Relaxed surfaces of Al2MgSnN4 (Pmn21)

Miller indices refer to the conventional cell with roughly a = 6.5 Å, b = 5.6 Å, c = 5.2 Å. A slab's termination, or an adsorbate's site, needn't be the most stable one. Unless it was free, the lattice is the bulk crystal's, which may come from another functional.

A (110) slab (12 Al, 6 Mg, 24 N and 6 Sn atoms), relaxed in r2SCAN:
48
Lattice="5.2321 0 0 0 8.6161 0 0 0 26.546" pbc="T T F"
N 0.605 1.708 7.225
Mg 2.589 1.738 7.225
N 3.367 8.561 7.502
Al 5.111 0.161 7.786
N 0.759 4.992 8.397
Sn 0.045 3.098 8.572
N 3.187 3.106 8.714
Al 2.511 4.803 8.686
N 0.542 7.89 9.286
Sn 2.615 7.976 9.262
N 3.352 6.085 9.638
Al 0.003 6.117 9.664
Al 2.614 2.425 10.461
N 0.731 2.561 10.475
N 3.139 0.634 10.846
Mg 0.031 0.658 10.831
N 0.533 5.496 11.429
Mg 2.652 5.537 11.518
N 3.343 3.608 11.744
Al 0.006 3.678 11.791
Al 2.615 0.028 12.584
N 0.728 0.079 12.67
Sn 0.011 6.802 12.947
N 3.159 6.862 13.033
N 0.543 3.022 13.513
Sn 2.627 3.083 13.599
N 3.344 1.19 13.876
Al 5.231 1.241 13.962
Al 2.622 6.207 14.755
N 0.727 6.277 14.802
Mg 0.036 4.348 15.028
N 3.149 4.389 15.117
N 0.523 0.635 15.7
Mg 2.647 0.611 15.715
N 3.347 7.324 16.071
Al 5.23 7.459 16.085
N 0.736 3.8 16.908
Al 2.619 3.768 16.882
Sn 5.232 1.908 17.284
N 3.158 1.995 17.26
N 0.571 6.779 17.832
Al 5.127 5.082 17.86
Sn 2.661 6.787 17.974
N 3.375 4.893 18.149
Al 2.495 1.108 18.76
N 0.751 1.324 19.044
Mg 5.205 8.147 19.321
N 3.221 8.177 19.321

A (010) slab (8 Al, 4 Mg, 16 N and 4 Sn atoms), relaxed in r2SCAN:
32
Lattice="5.2321 0 0 0 6.4964 0 0 0 23.7097" pbc="T T F"
N 3.18 0 7.231
Mg 5.159 0 7.308
N 3.16 3.248 7.33
Sn 5.139 3.248 7.392
Al 2.653 1.539 8.039
Al 2.653 4.957 8.039
N 0.753 1.622 8.208
N 0.753 4.874 8.208
N 3.346 1.616 9.855
N 3.346 4.88 9.855
Al 5.22 1.618 9.978
Al 5.22 4.879 9.978
N 0.549 0 10.802
N 0.531 3.248 10.823
Mg 2.643 3.248 10.835
Sn 2.638 0 10.872
Sn 0.022 3.248 12.838
Mg 0.026 0 12.874
N 3.148 0 12.886
N 3.165 3.248 12.907
Al 2.604 1.631 13.732
Al 2.604 4.866 13.732
N 0.73 1.632 13.855
N 0.73 4.865 13.855
N 3.369 1.626 15.501
N 3.369 4.871 15.501
Al 0.037 1.709 15.671
Al 0.037 4.787 15.671
Sn 2.522 0 16.317
N 0.544 0 16.379
Mg 2.543 3.248 16.402
N 0.564 3.248 16.479

A (100) slab (8 Al, 4 Mg, 16 N and 4 Sn atoms), relaxed in r2SCAN with the first 16 atoms held:
32
Lattice="5.2321 0 0 0 5.6598 0 0 0 25.7049" pbc="T T F"
Al 2.613 1.919 10.425
N 0.726 2.006 10.441
N 3.342 3.654 10.408
Al 5.229 3.741 10.424
Sn 0.005 0.965 12.049
N 3.153 1.056 12.049
N 0.529 4.627 12.049
Mg 2.644 4.665 12.049
Al 2.613 1.919 13.672
N 0.726 2.006 13.656
N 3.342 3.654 13.689
Al 5.229 3.741 13.673
Mg 0.028 0.995 15.297
N 3.145 1.033 15.297
N 0.537 4.604 15.297
Sn 2.621 4.695 15.297
N 0.777 1.985 7.114
N 3.401 3.653 7.19
Al 2.511 2.084 7.401
Al 5.179 3.509 7.424
Mg 0.055 0.96 8.705
N 3.175 1.032 8.808
N 0.559 4.606 8.815
Sn 2.64 4.712 8.762
Al 2.638 1.917 16.942
N 3.351 3.652 16.925
Al 0.002 3.75 16.946
N 0.749 2.023 16.98
Sn 5.161 0.825 18.407
N 3.184 0.98 18.46
N 0.597 4.616 18.499
Mg 2.597 4.702 18.515

A (210) slab (16 Al, 8 Mg, 32 N and 8 Sn atoms), relaxed in r2SCAN:
64
Lattice="5.2321 0 0 0 13.0513 0 0 0 23.8225" pbc="T T F"
N 0.776 2.577 7.218
N 0.6 5.621 7.259
Mg 2.588 5.66 7.258
N 0.749 9.061 7.301
N 0.531 12.146 7.355
Sn 2.483 12.241 7.378
Al 2.487 2.484 7.534
Al 2.495 8.974 7.612
Al 0.059 4.038 8.035
N 3.358 10.524 8.042
Mg 0.032 0.952 8.057
N 3.385 3.984 8.088
Sn 0.049 7.319 8.109
Al 0.019 10.543 8.112
N 3.195 0.89 8.222
N 3.189 7.413 8.239
N 0.544 3.995 9.993
Sn 2.616 4.099 10.029
N 0.515 10.521 10.003
N 0.727 0.932 10.084
Al 2.602 0.865 10.101
Al 2.606 7.358 10.1
N 0.732 7.476 10.083
Mg 2.632 10.59 10.08
N 3.349 2.382 10.887
Al 0.009 2.451 10.931
N 3.335 8.88 10.938
Sn 0.008 12.286 10.947
Mg 0.042 5.762 10.978
N 3.16 5.807 11.036
Al 5.228 8.946 10.951
N 3.151 12.355 11.023
N 0.544 2.393 12.787
Mg 2.658 2.438 12.844
N 0.535 8.897 12.8
Al 2.625 5.749 12.892
N 0.733 5.819 12.936
Sn 2.624 8.967 12.875
Al 2.611 12.307 12.871
N 0.719 12.373 12.885
N 3.348 0.725 13.74
Al 5.222 0.843 13.722
N 3.343 7.268 13.738
Al 5.218 7.336 13.722
Mg 0.016 10.662 13.742
Sn 0 4.102 13.794
N 3.16 4.206 13.83
N 3.131 10.731 13.819
N 0.573 0.787 15.583
N 0.579 7.311 15.6
Sn 2.666 0.881 15.713
N 0.769 4.217 15.734
Al 2.635 10.709 15.711
Al 2.675 4.163 15.787
Mg 2.648 7.249 15.765
N 0.742 10.728 15.78
Al 5.111 12.278 16.211
Al 5.103 5.717 16.288
Sn 5.099 9.012 16.444
N 3.147 9.107 16.468
N 3.366 12.191 16.522
Mg 5.204 2.541 16.565
N 3.216 2.58 16.563
N 3.392 5.624 16.605

A (001) slab (16 Al, 8 Mg, 32 N and 8 Sn atoms), relaxed in r2SCAN with the first 24 atoms held:
64
Lattice="8.6161 0 0 1.1803 8.5348 0 0 0 24.7843" pbc="T T F"
Al 6.131 0.38 11.663
Sn 3.083 1.406 11.671
Al 8.58 2.514 11.663
Mg 5.551 3.518 11.694
Al 2.413 4.648 11.663
Sn 7.981 5.674 11.671
Al 4.862 6.781 11.663
Mg 1.834 7.785 11.694
N 7.923 0.796 12.203
N 1.771 2.912 12.195
N 4.205 5.063 12.203
N 6.669 7.18 12.195
N 4.979 1.677 12.392
N 7.453 3.833 12.392
N 1.261 5.945 12.392
N 3.735 8.1 12.392
Sn 7.982 0.728 14.287
Al 4.934 1.753 14.279
Mg 1.796 2.884 14.31
Al 7.384 3.887 14.279
Sn 4.264 4.995 14.287
Al 1.216 6.021 14.279
Mg 6.694 7.151 14.31
Al 3.666 8.155 14.279
N 3.381 0.231 5.995
N 4.207 0.95 5.995
Sn 7.938 0.779 8.569
Sn 4.219 5.045 8.569
Al 4.959 1.781 9.385
Mg 1.802 2.876 9.369
Al 7.35 3.868 9.4
Al 1.241 6.052 9.4
Mg 6.702 7.142 9.356
Al 3.635 8.134 9.385
N 3.149 1.33 9.462
N 5.555 3.509 9.474
N 8.047 5.598 9.451
N 1.842 7.781 9.474
N 6.127 0.456 9.711
N 8.504 2.526 9.714
N 2.411 4.724 9.714
N 4.788 6.796 9.711
N 3.145 1.335 14.705
N 5.575 3.454 14.695
N 8.027 5.621 14.68
N 1.893 7.753 14.695
N 8.523 2.572 14.802
N 2.363 4.712 14.802
N 6.047 0.448 14.9
N 4.806 6.873 14.9
Al 6.366 0.099 16.725
Al 5.108 6.51 16.725
Al 8.582 2.474 16.786
Al 2.452 4.64 16.786
Sn 3.071 1.42 16.884
Mg 5.588 3.62 16.88
Mg 1.727 7.763 16.88
N 1.785 2.896 17.044
Sn 8.077 5.564 16.988
N 7.969 0.765 17.058
N 4.229 5.013 17.058
N 6.723 7.117 17.225
N 7.435 3.739 17.378
N 1.356 5.949 17.378

A (120) slab (16 Al, 8 Mg, 32 N and 8 Sn atoms), relaxed in r2SCAN:
64
Lattice="5.2321 0 0 0 14.172 0 0 0 24.2256" pbc="T T F"
N 3.156 1.111 7.265
Sn 5.136 1.229 7.343
N 0.738 3.041 7.441
Al 2.499 2.76 7.668
N 3.368 6.759 7.674
Al 5.113 6.877 8.016
N 0.624 8.51 8.002
Mg 2.618 8.59 8.001
N 3.183 12.28 8.532
Mg 5.175 12.306 8.613
Al 2.647 13.998 8.648
N 0.74 0.028 8.719
N 3.333 3.72 8.948
Al 5.213 3.768 9.036
N 0.544 5.544 9.156
Sn 2.619 5.67 9.175
Sn 0.039 9.339 9.759
N 3.189 9.375 9.846
Al 2.652 11.212 9.931
N 0.758 11.224 10.103
N 3.329 0.699 10.256
Al 5.217 0.739 10.37
N 0.516 2.587 10.486
Mg 2.649 2.608 10.594
Mg 0.032 6.38 11.094
N 3.149 6.351 11.072
Al 2.635 8.217 11.265
N 0.754 8.273 11.37
N 3.354 11.897 11.598
Al 0.005 11.899 11.683
N 0.548 13.762 11.771
Sn 2.639 13.774 11.859
Sn 0.023 3.376 12.367
N 3.164 3.388 12.455
Al 2.621 5.251 12.543
N 0.738 5.253 12.627
N 3.37 8.877 12.856
Al 0.019 8.933 12.961
Mg 2.649 10.769 13.132
N 0.533 10.799 13.154
Mg 0.033 0.37 13.632
N 3.132 0.391 13.739
Al 2.601 2.239 13.856
N 0.713 2.279 13.969
N 3.374 5.926 14.123
Al 0.036 5.938 14.294
N 0.573 7.775 14.38
Sn 2.655 7.811 14.466
Sn 0.003 11.48 15.051
N 3.16 11.606 15.07
Al 2.597 13.382 15.19
N 0.717 13.43 15.277
N 3.356 2.95 15.506
Al 0.03 3.152 15.577
Mg 2.559 4.844 15.612
N 0.567 4.87 15.694
Mg 0.002 8.56 16.225
N 3.24 8.64 16.224
Al 2.497 10.273 16.21
Al 5.115 0.218 16.557
N 0.752 10.391 16.551
N 3.354 14.109 16.785
Sn 2.52 1.749 16.883
N 0.539 1.867 16.961

A (100) slab (16 Al, 8 Mg, 32 N and 8 Sn atoms), relaxed in r2SCAN:
64
Lattice="5.2321 0 0 0 11.3196 0 0 0 27.3453" pbc="T T F"
N 0.771 7.67 7.074
N 3.401 9.336 7.166
Al 2.496 7.785 7.379
Al 5.173 9.186 7.419
Mg 0.044 6.586 8.616
Sn 2.663 10.47 8.71
N 3.184 6.684 8.752
N 0.566 10.326 8.768
Mg 5.211 0.995 8.869
N 3.209 1.059 8.916
N 0.552 4.645 8.957
Sn 2.519 4.763 8.967
N 3.343 9.327 10.341
Al 2.622 1.895 10.443
N 3.361 3.656 10.426
Al 2.608 7.617 10.408
N 0.72 7.67 10.362
Al 5.231 9.417 10.398
N 0.736 2.001 10.465
Al 0.019 3.726 10.476
Sn 0.006 6.619 11.974
N 3.147 6.71 11.996
N 0.529 10.294 12.016
Mg 2.65 10.343 11.998
Sn 5.231 0.97 12.082
N 3.152 1.078 12.107
N 0.519 4.619 12.109
Mg 2.635 4.666 12.109
Al 2.604 7.579 13.62
N 0.717 7.656 13.599
N 3.335 9.314 13.647
Al 5.224 9.394 13.626
Al 2.608 1.926 13.719
N 0.719 2.006 13.699
N 3.333 3.663 13.747
Al 5.22 3.74 13.725
Mg 0.019 6.654 15.236
N 3.135 6.7 15.236
N 0.536 10.241 15.238
Mg 0.034 0.976 15.347
N 3.145 1.026 15.329
N 0.531 4.61 15.35
Sn 2.615 10.35 15.263
Sn 2.622 4.701 15.371
Al 2.615 1.902 16.947
Al 5.224 3.703 16.937
Al 2.635 7.593 16.869
N 0.745 7.663 16.92
N 3.352 9.318 16.88
Al 0.006 9.425 16.902
N 0.727 1.993 17.005
N 3.336 3.65 16.983
Sn 5.135 6.556 18.378
N 3.168 6.675 18.388
N 0.593 10.26 18.429
Mg 2.594 10.325 18.476
Sn 0.047 0.85 18.635
N 3.182 0.993 18.577
N 0.568 4.636 18.594
Mg 2.66 4.734 18.73
Al 2.557 2.133 19.926
Al 5.112 3.535 19.966
N 0.785 1.984 20.179
N 3.387 3.65 20.271
